Relaxed structures: P6/mmm VB2(10-12) on Pm-3m RuAl(100)

2 cells of VB2(10-12) on 4 of RuAl(100), with [10-1-1] along [010]; the film is strained by −0.2% and −0.4% in the plane and +0.3% along its normal. The learned potential PET-MAD placed the film on the substrate, for up to three pairs of terminations. DFT then relaxed up to 6 Å on each side of the interface, with the rest of the substrate held and the rest of the film rigid, and the same atoms of each slab alone.

The interface (16 Al, 32 B, 16 Ru and 16 V atoms), relaxed in r2SCAN+rVV10:
80
Lattice="5.9573 0 0 0 5.9573 0 0 0 34.56" pbc="T T F"
Al 1.49 1.49 6.633
Al 4.469 1.49 6.633
Al 1.49 4.469 6.633
Al 4.469 4.469 6.633
Ru 0.001 2.977 7.899
Ru 2.979 2.977 7.899
Ru 0.001 5.956 7.899
Ru 2.979 5.956 7.899
Al 1.49 1.489 9.456
Al 4.469 1.489 9.456
Al 1.49 4.468 9.456
Al 4.469 4.468 9.456
Ru 0 0 10.905
Ru 2.979 0 10.905
Ru 0 2.978 10.905
Ru 2.979 2.978 10.905
Al 1.491 1.489 12.377
Al 4.463 1.489 12.398
Al 1.491 4.467 12.378
Al 4.463 4.467 12.398
Ru 0.022 2.978 13.886
Ru 2.946 2.978 13.897
Ru 0.022 5.957 13.886
Ru 2.946 5.957 13.897
Al 4.445 1.488 15.25
Al 4.445 4.467 15.25
Al 1.511 1.488 15.399
Al 1.511 4.467 15.399
Ru 5.88 2.978 16.801
Ru 5.88 5.956 16.801
Ru 3.102 2.978 16.97
Ru 3.102 5.956 16.97
V 1.152 1.488 18.271
V 1.152 4.467 18.271
B 3.46 1.488 18.547
B 3.46 4.467 18.547
B 2.655 2.978 19.081
B 2.655 5.956 19.081
V 4.833 2.977 19.534
V 4.833 5.956 19.534
B 1.137 2.977 19.916
B 1.137 5.956 19.916
B 0.385 1.488 20.332
B 0.385 4.467 20.333
V 2.647 1.488 20.785
V 2.647 4.467 20.785
B 4.866 1.488 21.205
B 4.866 4.467 21.205
B 4.131 2.977 21.651
B 4.131 5.956 21.651
V 0.412 2.977 22.091
V 0.412 5.956 22.091
B 2.652 2.977 22.525
B 2.652 5.956 22.525
B 1.909 1.488 22.95
B 1.909 4.467 22.95
V 4.141 1.488 23.391
V 4.141 4.467 23.391
B 0.429 1.488 23.82
B 0.429 4.467 23.82
B 5.647 2.977 24.247
B 5.647 5.956 24.247
V 1.91 2.977 24.681
V 1.91 5.956 24.681
B 4.153 2.977 25.104
B 4.153 5.956 25.104
B 3.39 1.488 25.539
B 3.39 4.466 25.539
V 5.66 1.487 25.937
V 5.66 4.466 25.937
B 1.929 1.487 26.54
B 1.929 4.466 26.54
B 1.208 2.976 27.011
B 1.208 5.954 27.011
V 3.519 2.976 27.172
V 3.519 5.954 27.172
B 5.626 2.976 27.763
B 5.626 5.954 27.763
B 4.809 1.486 27.985
B 4.809 4.464 27.985

The strained slab of P6/mmm VB2(10-12) alone (32 B and 16 V atoms), relaxed in r2SCAN+rVV10:
48
Lattice="5.9573 0 0 0 5.9573 0 0 0 23.04" pbc="T T F"
V 1.2 1.486 6.697
V 1.2 4.465 6.697
B 3.436 1.486 6.987
B 3.436 4.465 6.987
B 2.71 2.975 7.125
B 2.71 5.954 7.125
V 4.839 2.975 7.894
V 4.839 5.954 7.894
B 1.161 2.975 8.209
B 1.161 5.954 8.209
B 0.396 1.486 8.682
B 0.396 4.465 8.682
V 2.621 1.486 9.172
V 2.621 4.465 9.172
B 4.864 1.486 9.554
B 4.864 4.465 9.554
B 4.118 2.975 9.985
B 4.118 5.954 9.985
V 0.41 2.975 10.427
V 0.41 5.954 10.427
B 2.645 2.975 10.867
B 2.645 5.954 10.867
B 1.905 1.486 11.295
B 1.905 4.465 11.295
V 4.14 1.486 11.737
V 4.14 4.465 11.737
B 0.429 1.486 12.167
B 0.429 4.465 12.167
B 5.646 2.975 12.594
B 5.646 5.954 12.594
V 1.909 2.975 13.027
V 1.909 5.954 13.027
B 4.153 2.975 13.45
B 4.153 5.954 13.45
B 3.389 1.486 13.885
B 3.389 4.464 13.885
V 5.659 1.485 14.283
V 5.659 4.464 14.283
B 1.928 1.485 14.887
B 1.928 4.464 14.887
B 1.207 2.974 15.357
B 1.207 5.952 15.357
V 3.518 2.974 15.519
V 3.518 5.952 15.519
B 5.625 2.974 16.11
B 5.625 5.952 16.11
B 4.808 1.484 16.332
B 4.808 4.463 16.332

The interface (16 Al, 32 B, 16 Ru and 16 V atoms), relaxed in r2SCAN+rVV10:
80
Lattice="5.9573 0 0 0 5.9573 0 0 0 34.56" pbc="T T F"
Al 1.49 1.49 6.658
Al 4.469 1.49 6.658
Al 1.49 4.469 6.658
Al 4.469 4.469 6.658
Ru 0.001 2.977 7.924
Ru 2.979 2.977 7.924
Ru 0.001 5.956 7.924
Ru 2.979 5.956 7.924
Al 1.49 1.489 9.482
Al 4.469 1.489 9.482
Al 1.49 4.468 9.482
Al 4.469 4.468 9.482
Ru 0 0 10.931
Ru 2.979 0 10.931
Ru 0 2.978 10.931
Ru 2.979 2.978 10.931
Al 1.507 1.489 12.428
Al 4.449 1.489 12.429
Al 1.508 4.468 12.428
Al 4.449 4.468 12.429
Ru 5.956 0 13.898
Ru 5.956 2.978 13.898
Ru 2.977 0 13.95
Ru 2.977 2.978 13.95
Al 1.373 1.489 15.401
Al 4.566 1.489 15.396
Al 1.373 4.468 15.4
Al 4.566 4.468 15.395
Ru 2.95 0 16.745
Ru 2.95 2.978 16.745
Ru 5.908 0 17.029
Ru 5.908 2.979 17.029
B 2.716 1.489 18.237
B 2.716 4.468 18.237
B 1.788 0 18.508
B 1.788 2.978 18.508
V 4.081 0 19.163
V 4.081 2.978 19.163
B 0.304 0 19.298
B 0.304 2.978 19.298
B 5.574 1.489 19.824
B 5.574 4.468 19.824
V 1.846 1.489 20.314
V 1.846 4.468 20.314
B 4.111 1.489 20.776
B 4.111 4.468 20.776
B 3.348 0 21.191
B 3.348 2.978 21.191
V 5.6 0 21.64
V 5.6 2.978 21.64
B 1.856 0 22.041
B 1.856 2.978 22.041
B 1.122 1.489 22.494
B 1.122 4.468 22.494
V 3.346 1.489 22.923
V 3.346 4.468 22.923
B 5.593 1.489 23.364
B 5.593 4.468 23.364
B 4.862 0 23.794
B 4.862 2.978 23.794
V 1.135 -0.001 24.232
V 1.135 2.978 24.232
B 3.385 0 24.663
B 3.385 2.978 24.663
B 2.641 1.49 25.089
B 2.641 4.468 25.089
V 4.87 1.488 25.481
V 4.87 4.467 25.481
B 1.16 1.489 25.982
B 1.16 4.468 25.982
B 0.402 0 26.433
B 0.402 2.978 26.433
V 2.681 2.977 26.749
V 2.681 5.955 26.749
B 4.831 2.978 27.492
B 4.831 5.956 27.492
B 4.097 1.489 27.675
B 4.097 4.467 27.675
V 0.374 1.489 27.953
V 0.374 4.468 27.953

The strained slab of P6/mmm VB2(10-12) alone (32 B and 16 V atoms), relaxed in r2SCAN+rVV10:
48
Lattice="5.9573 0 0 0 5.9573 0 0 0 23.04" pbc="T T F"
B 2.676 1.489 6.702
B 2.676 4.468 6.702
B 1.902 0 6.931
B 1.902 2.978 6.931
V 4.006 0 7.501
V 4.006 2.978 7.501
B 0.354 0 7.697
B 0.354 2.978 7.697
B 5.582 1.489 8.144
B 5.582 4.468 8.144
V 1.833 1.489 8.729
V 1.833 4.468 8.729
B 4.109 1.489 9.125
B 4.109 4.468 9.125
B 3.341 0 9.566
B 3.341 2.978 9.566
V 5.584 0 10.013
V 5.584 2.978 10.012
B 1.859 0 10.439
B 1.859 2.978 10.439
B 1.111 1.489 10.865
B 1.111 4.468 10.865
V 3.352 1.489 11.294
V 3.352 4.468 11.294
B 5.588 1.489 11.74
B 5.588 4.468 11.74
B 4.857 -0.001 12.17
B 4.857 2.978 12.17
V 1.13 2.978 12.607
V 1.13 5.957 12.607
B 3.38 0 13.039
B 3.38 2.978 13.039
B 2.636 1.489 13.465
B 2.636 4.468 13.465
V 4.865 1.488 13.856
V 4.865 4.467 13.856
B 1.155 1.489 14.358
B 1.155 4.468 14.358
B 0.397 0 14.809
B 0.397 2.978 14.809
V 2.676 2.977 15.125
V 2.676 5.955 15.125
B 4.826 2.978 15.867
B 4.826 5.956 15.867
B 4.092 1.489 16.051
B 4.092 4.467 16.051
V 0.369 1.489 16.329
V 0.369 4.468 16.329
